Relaxed surfaces of NaZr2N3 (Immm)

Miller indices refer to the conventional cell with roughly a = 3.3 Å, b = 4.5 Å, c = 10.3 Å. A slab's termination, or an adsorbate's site, needn't be the most stable one. Unless it was free, the lattice is the bulk crystal's, which may come from another functional.

A (010) slab (15 N, 5 Na and 10 Zr atoms), relaxed in r2SCAN:
30
Lattice="3.2595 0 0 0 10.0388 0 0 0 24.0235" pbc="T T F"
Na 0 0 7.211
N 1.63 5.019 7.45
N 1.63 2.013 7.604
N 1.63 8.025 7.604
Zr 0 3.388 7.658
Zr 0 6.651 7.658
N 0 0 9.71
Zr 1.63 1.601 9.707
N 0 3.109 9.744
N 0 6.93 9.744
Zr 1.63 8.437 9.707
Na 1.63 5.019 9.775
Na 0 0 12.012
N 1.63 1.959 12.012
Zr 0 3.375 12.012
N 1.63 5.019 12.012
Zr 0 6.664 12.012
N 1.63 8.08 12.012
Na 1.63 5.019 14.249
N 0 0 14.313
Zr 1.63 1.601 14.316
N 0 3.109 14.279
N 0 6.93 14.279
Zr 1.63 8.437 14.316
N 1.63 2.013 16.42
Zr 0 3.388 16.366
Zr 0 6.651 16.366
N 1.63 8.025 16.42
N 1.63 5.019 16.573
Na 0 0 16.813

A (011) slab (24 N, 8 Na and 16 Zr atoms), relaxed in r2SCAN:
48
Lattice="5.7393 0 0 -1.8512 6.2507 0 0 0 31.461" pbc="T T F"
Na 3.448 6.109 7.349
N 3.512 1.004 8.438
N 2.563 4.194 8.438
Zr 1.966 2.289 9.03
Zr 0.995 5.384 9.118
N 0.806 0.242 9.454
N -0.083 3.375 9.559
Zr 4.777 1.431 10.132
Zr 3.846 4.52 10.16
N 2.969 2.578 10.81
N 2.039 5.704 10.864
Na 1.723 0.529 11.625
Na 0.817 3.622 11.655
N -0.395 1.583 12.412
N -1.326 4.706 12.402
Zr 3.638 2.777 13.016
Zr 2.699 5.899 12.986
N 2.654 0.79 13.669
N 1.739 3.911 13.682
Zr 0.769 1.924 14.341
Zr -0.155 5.056 14.35
N 4.784 3.116 14.922
N 3.869 6.246 14.939
Na 3.548 1.045 15.727
Na 2.62 4.181 15.734
N 1.384 2.11 16.539
N 0.448 5.231 16.522
Zr 0.584 0.17 17.111
Zr -0.341 3.302 17.12
N 4.429 1.315 17.779
N 3.514 4.436 17.792
Zr 2.53 2.45 18.445
Zr 1.618 5.578 18.475
N 0.823 3.643 19.049
N 1.755 0.52 19.059
Na -0.388 1.604 19.806
Na -1.294 4.697 19.836
N 2.278 5.773 20.597
N 3.199 2.649 20.651
Zr 2.322 0.706 21.301
Zr 1.391 3.795 21.329
N 0.512 1.851 21.902
N -0.378 4.984 22.007
Zr 3.322 6.093 22.343
Zr 4.202 2.937 22.431
N 3.605 1.032 23.023
N 2.656 4.222 23.023
Na 0.869 5.368 24.112
